Relaxed structures: Pnma LaFeO3(100) on Pnma CaSnO3(100)

1 cell of LaFeO3(100) on 1 of CaSnO3(100), with [001] along [001]; the film is strained by +0.8% and −0.4% in the plane and −0.2% along its normal. The learned potential PET-MAD placed the film on the substrate, for up to three pairs of terminations. DFT then relaxed up to 6 Å on each side of the interface, with the rest of the substrate held and the rest of the film rigid, and the same atoms of each slab alone.

The interface (14 Ca, 14 Fe, 14 La, 84 O and 14 Sn atoms), relaxed in r2SCAN+rVV10:
140
Lattice="5.5101 0 0 0 7.8854 0 0 0 51.2" pbc="T T F"
O 3.823 0.141 6.504
O 3.823 3.803 6.503
Ca 2.985 5.915 7.14
O 0.665 1.971 7.163
Sn 5.473 0.09 7.548
Ca 2.873 1.973 7.524
Sn 5.473 3.852 7.548
O 5.249 5.913 7.589
O 1.73 4.329 8.492
O 1.729 7.498 8.493
O 4.532 0.382 9.305
O 4.531 3.558 9.302
O 2.195 1.971 10.015
Ca 0.1 5.914 9.991
Sn 2.762 0.019 10.263
Sn 2.761 3.922 10.263
O 3.309 5.913 10.428
Ca 5.467 1.971 10.658
O 1.115 4.371 11.434
O 1.115 7.458 11.434
O 3.842 0.425 11.988
O 3.842 3.517 11.988
Ca 2.678 5.914 12.823
O 0.57 1.971 12.911
Sn 0 0 13.129
Sn 0 3.943 13.129
O 4.94 5.914 13.346
Ca 2.832 1.971 13.435
O 1.668 4.368 14.27
O 1.668 7.46 14.27
O 4.423 0.425 14.829
O 4.423 3.517 14.829
Ca 0.077 5.914 15.664
O 2.185 1.971 15.753
Sn 2.755 0 15.97
Sn 2.755 3.943 15.97
O 3.325 5.914 16.188
Ca 5.433 1.971 16.276
O 1.087 4.368 17.111
O 1.087 7.46 17.111
O 3.842 0.425 17.67
O 3.842 3.517 17.67
Ca 2.678 5.914 18.505
O 0.57 1.971 18.594
Sn 0 0 18.811
Sn 0 3.943 18.811
O 4.94 5.914 19.029
Ca 2.832 1.971 19.118
O 1.668 4.368 19.953
O 1.668 7.46 19.953
O 4.421 0.424 20.506
O 4.421 3.518 20.506
Ca 0.071 5.914 21.326
O 2.177 1.972 21.417
Sn 2.754 3.945 21.647
Sn 2.754 7.884 21.647
Ca 5.432 1.971 21.931
O 3.327 5.914 21.901
O 1.075 4.369 22.757
O 1.075 7.459 22.757
O 3.827 0.455 23.334
O 3.827 3.488 23.334
O 0.571 1.972 24.31
Ca 2.661 5.914 24.262
Sn 5.5 3.946 24.425
Sn 5.5 7.882 24.426
O 4.936 5.914 24.675
Ca 2.832 1.972 24.852
O 1.595 4.328 25.65
O 1.595 7.5 25.65
O 4.382 0.364 26.112
O 4.382 3.579 26.112
O 2.362 1.972 27.229
Fe 2.761 3.949 27.246
La 0.052 5.914 27.157
Fe 2.761 7.88 27.247
O 3.172 5.914 27.43
La 5.498 1.972 27.525
O 1.207 4.221 28.466
O 1.207 7.607 28.466
O 3.961 0.31 28.859
O 3.961 3.633 28.859
La 2.741 5.914 29.88
O 0.399 1.972 30.032
Fe 0.014 3.951 30.061
O 5.146 5.914 30.101
Fe 0.014 7.878 30.06
La 2.799 1.972 30.2
O 1.586 4.245 31.231
O 1.588 7.584 31.23
O 4.348 0.257 31.643
O 4.344 3.686 31.642
O 2.393 1.972 32.739
La 0.034 5.914 32.654
Fe 2.763 0.001 32.815
Fe 2.764 3.943 32.816
O 3.135 5.915 32.892
La 5.493 1.972 32.976
O 1.183 4.201 33.988
O 1.181 7.629 33.989
O 3.936 0.258 34.409
O 3.939 3.686 34.407
La 2.738 5.915 35.42
O 0.38 1.972 35.504
Fe 0.009 0.001 35.58
Fe 0.009 3.943 35.581
La 2.789 1.972 35.741
O 5.148 5.914 35.657
O 1.591 4.2 36.753
O 1.591 7.629 36.754
O 4.348 0.257 37.174
O 4.344 3.686 37.173
La 0.034 5.914 38.185
Fe 2.763 0.001 38.346
O 2.393 1.972 38.27
Fe 2.764 3.943 38.346
O 3.135 5.915 38.423
La 5.493 1.972 38.507
O 1.183 4.201 39.519
O 1.181 7.629 39.519
O 3.961 0.284 39.906
O 3.963 3.658 39.905
La 2.739 5.915 40.902
O 0.32 1.972 41.126
Fe 5.493 3.96 41.105
O 5.15 5.914 41.125
Fe 5.492 7.871 41.104
La 2.833 1.971 41.273
O 1.591 4.207 42.148
O 1.589 7.618 42.148
O 4.309 0.23 42.751
O 4.307 3.714 42.754
O 2.559 1.968 43.738
Fe 2.62 4.031 43.742
La 0.067 5.917 43.746
Fe 2.617 7.802 43.742
O 3.156 5.917 43.89
La 0.177 1.973 43.978
O 1.055 4.035 44.793
O 1.05 7.792 44.794

The strained slab of Pnma LaFeO3(100) alone (14 Fe, 14 La and 42 O atoms), relaxed in r2SCAN+rVV10:
70
Lattice="5.5101 0 0 0 7.8854 0 0 0 32" pbc="T T F"
O 4.502 0.09 6.779
O 4.502 3.851 6.779
O 2.371 1.971 7.619
La 5.366 5.913 7.591
Fe 2.893 0.084 7.774
La 5.478 1.971 7.825
Fe 2.893 3.857 7.774
O 2.946 5.913 7.812
O 1.169 4.175 8.812
O 1.169 7.652 8.812
O 3.886 0.283 9.394
O 3.887 3.658 9.393
La 2.675 5.913 10.283
O 0.365 1.971 10.432
Fe 0.012 0.007 10.455
Fe 0.012 3.935 10.455
O 5.136 5.914 10.453
La 2.759 1.971 10.678
O 1.551 4.244 11.651
O 1.552 7.584 11.651
O 4.328 0.257 12.064
O 4.325 3.687 12.063
La 0.015 5.915 13.075
Fe 2.744 0.001 13.236
O 2.374 1.972 13.16
Fe 2.745 3.943 13.236
O 3.116 5.915 13.313
La 5.474 1.972 13.397
O 1.164 4.201 14.409
O 1.161 7.629 14.409
O 3.917 0.258 14.83
O 3.92 3.686 14.827
La 2.719 5.915 15.84
O 0.361 1.972 15.925
Fe 5.5 0.001 16.001
Fe 5.5 3.943 16.002
O 5.128 5.915 16.078
La 2.77 1.972 16.162
O 1.571 4.2 17.174
O 1.572 7.629 17.174
O 4.328 0.257 17.595
O 4.325 3.687 17.594
La 0.015 5.915 18.605
O 2.374 1.972 18.69
Fe 2.744 0.001 18.767
Fe 2.745 3.943 18.767
O 3.116 5.915 18.843
La 5.474 1.972 18.928
O 1.164 4.201 19.939
O 1.161 7.629 19.94
O 3.942 0.284 20.326
O 3.944 3.658 20.326
La 2.72 5.915 21.322
O 0.301 1.973 21.547
Fe 5.474 3.96 21.526
O 5.131 5.914 21.546
Fe 5.473 7.871 21.525
La 2.814 1.972 21.693
O 1.572 4.207 22.568
O 1.569 7.618 22.569
O 4.289 0.23 23.171
O 4.287 3.714 23.175
O 2.54 1.968 24.159
Fe 2.6 4.031 24.163
La 0.048 5.917 24.167
Fe 2.598 7.802 24.163
O 3.136 5.917 24.311
La 0.158 1.973 24.399
O 1.036 4.035 25.213
O 1.03 7.792 25.215

The interface (14 Ca, 14 Fe, 14 La, 84 O and 14 Sn atoms), relaxed in r2SCAN+rVV10:
140
Lattice="5.5101 0 0 0 7.8854 0 0 0 51.84" pbc="T T F"
O 3.823 0.141 6.782
O 3.823 3.803 6.781
O 0.665 1.971 7.441
Ca 2.985 5.915 7.418
Sn 5.473 0.09 7.826
Ca 2.873 1.973 7.802
Sn 5.473 3.852 7.826
O 5.249 5.913 7.867
O 1.73 4.329 8.77
O 1.729 7.498 8.771
O 4.532 0.382 9.583
O 4.531 3.558 9.58
O 2.195 1.971 10.293
Ca 0.1 5.914 10.269
Sn 2.762 0.019 10.541
Sn 2.761 3.922 10.541
O 3.309 5.913 10.706
Ca 5.467 1.971 10.936
O 1.115 4.371 11.712
O 1.115 7.458 11.712
O 3.842 0.425 12.266
O 3.842 3.517 12.266
Ca 2.678 5.914 13.101
O 0.57 1.971 13.189
Sn 0 0 13.407
Sn 0 3.943 13.407
O 4.94 5.914 13.624
Ca 2.832 1.971 13.713
O 1.668 4.368 14.548
O 1.668 7.46 14.548
O 4.423 0.425 15.107
O 4.423 3.517 15.107
Ca 0.077 5.914 15.942
O 2.185 1.971 16.031
Sn 2.755 0 16.248
Sn 2.755 3.943 16.248
O 3.325 5.914 16.466
Ca 5.433 1.971 16.554
O 1.087 4.368 17.389
O 1.087 7.46 17.389
O 3.842 0.425 17.948
O 3.842 3.517 17.948
Ca 2.678 5.914 18.783
O 0.57 1.971 18.872
Sn 0 0 19.09
Sn 0 3.943 19.09
O 4.94 5.914 19.307
Ca 2.832 1.971 19.396
O 1.668 4.368 20.231
O 1.668 7.46 20.231
O 4.421 0.425 20.782
O 4.421 3.518 20.782
Ca 0.071 5.914 21.607
O 2.177 1.972 21.694
Sn 2.755 3.945 21.927
Sn 2.755 7.884 21.927
Ca 5.432 1.972 22.212
O 3.327 5.915 22.177
O 1.075 4.369 23.034
O 1.075 7.46 23.034
O 3.828 0.455 23.612
O 3.828 3.488 23.612
Ca 2.662 5.915 24.544
O 0.573 1.972 24.586
Sn 5.502 3.947 24.707
Sn 5.502 7.883 24.707
O 4.937 5.915 24.952
Ca 2.833 1.972 25.135
O 1.597 4.329 25.928
O 1.597 7.501 25.928
O 4.384 0.365 26.391
O 4.384 3.579 26.391
La 0.053 5.915 27.439
O 2.362 1.972 27.508
Fe 2.762 3.949 27.53
Fe 2.762 7.881 27.53
O 3.173 5.915 27.71
La 5.499 1.972 27.81
O 1.207 4.222 28.745
O 1.207 7.607 28.745
O 3.961 0.311 29.14
O 3.961 3.633 29.14
La 2.742 5.914 30.163
O 0.4 1.972 30.314
Fe 0.014 3.952 30.345
Fe 0.015 7.878 30.345
O 5.147 5.915 30.383
La 2.8 1.973 30.486
O 1.588 4.245 31.511
O 1.589 7.585 31.511
O 4.35 0.257 31.927
O 4.346 3.687 31.926
La 0.036 5.915 32.938
O 2.395 1.972 33.022
Fe 2.765 0.001 33.099
Fe 2.767 3.943 33.099
O 3.137 5.915 33.175
La 5.495 1.973 33.26
O 1.185 4.201 34.271
O 1.183 7.629 34.272
O 3.938 0.258 34.693
O 3.941 3.686 34.69
La 2.74 5.915 35.703
O 0.382 1.972 35.788
Fe 0.011 0.001 35.863
Fe 0.011 3.943 35.865
O 5.15 5.915 35.94
La 2.792 1.972 36.025
O 1.593 4.201 37.037
O 1.593 7.629 37.037
O 4.35 0.257 37.457
O 4.346 3.687 37.456
La 0.036 5.915 38.468
Fe 2.765 0.001 38.629
O 2.395 1.972 38.553
Fe 2.767 3.943 38.63
O 3.137 5.915 38.706
La 5.495 1.973 38.79
O 1.185 4.201 39.802
O 1.183 7.629 39.803
O 3.996 3.641 40.076
O 3.938 0.318 40.228
Fe 5.475 3.993 41.348
La 2.707 5.821 41.298
Fe 0.015 7.882 41.322
O 0.292 1.954 41.418
O 5.114 5.996 41.418
La 2.787 2.006 41.532
O 1.592 7.688 42.453
O 4.042 3.775 42.579
O 1.299 4.237 42.68
O 4.246 0.243 43.256
La 0.068 5.969 44.047
Fe 2.598 7.785 44.092
La 0.161 2.061 44.152
O 2.508 2.246 44.213
Fe 3.178 3.991 44.221
O 2.928 5.857 44.175
O 1.074 7.859 45.105
O 4.823 3.981 45.161

The strained slab of Pnma LaFeO3(100) alone (14 Fe, 14 La and 42 O atoms), relaxed in r2SCAN+rVV10:
70
Lattice="5.5101 0 0 0 7.8854 0 0 0 32" pbc="T T F"
O 4.505 0.092 6.737
O 4.505 3.853 6.737
La 5.369 5.916 7.55
O 2.374 1.973 7.577
Fe 2.896 0.086 7.732
Fe 2.896 3.86 7.731
La 5.481 1.973 7.782
O 2.949 5.916 7.77
O 1.172 4.177 8.77
O 1.173 7.654 8.771
O 3.89 0.285 9.352
O 3.89 3.66 9.351
La 2.678 5.915 10.241
Fe 0.015 0.009 10.413
O 0.368 1.973 10.391
Fe 0.015 3.937 10.413
O 5.139 5.915 10.41
La 2.762 1.973 10.635
O 1.554 4.245 11.608
O 1.555 7.585 11.609
O 4.332 0.257 12.022
O 4.328 3.687 12.021
La 0.018 5.915 13.033
O 2.377 1.972 13.117
Fe 2.747 0.001 13.194
Fe 2.748 3.943 13.194
O 3.119 5.915 13.271
La 5.477 1.972 13.355
O 1.167 4.201 14.366
O 1.165 7.629 14.367
O 3.92 0.258 14.788
O 3.923 3.686 14.785
La 2.722 5.915 15.798
O 0.364 1.972 15.883
Fe 5.503 0.001 15.959
Fe 5.503 3.943 15.96
O 5.132 5.915 16.035
La 2.773 1.972 16.12
O 1.575 4.2 17.132
O 1.575 7.629 17.132
O 4.332 0.257 17.552
O 4.328 3.687 17.551
O 2.377 1.972 18.648
La 0.018 5.915 18.563
Fe 2.747 0.001 18.724
Fe 2.748 3.943 18.725
O 3.119 5.915 18.801
La 5.477 1.972 18.886
O 1.167 4.201 19.897
O 1.165 7.629 19.898
O 3.978 3.641 20.171
O 3.92 0.317 20.323
Fe 5.457 3.993 21.443
La 2.689 5.821 21.393
Fe 5.507 7.882 21.417
O 0.274 1.954 21.513
O 5.096 5.996 21.513
La 2.769 2.006 21.628
O 1.574 7.688 22.548
O 4.024 3.775 22.674
O 1.281 4.237 22.775
O 4.228 0.242 23.351
La 0.05 5.969 24.142
La 0.143 2.061 24.247
Fe 2.58 7.785 24.187
O 2.49 2.246 24.308
Fe 3.16 3.991 24.317
O 2.91 5.857 24.27
O 1.056 7.859 25.2
O 4.805 3.981 25.256
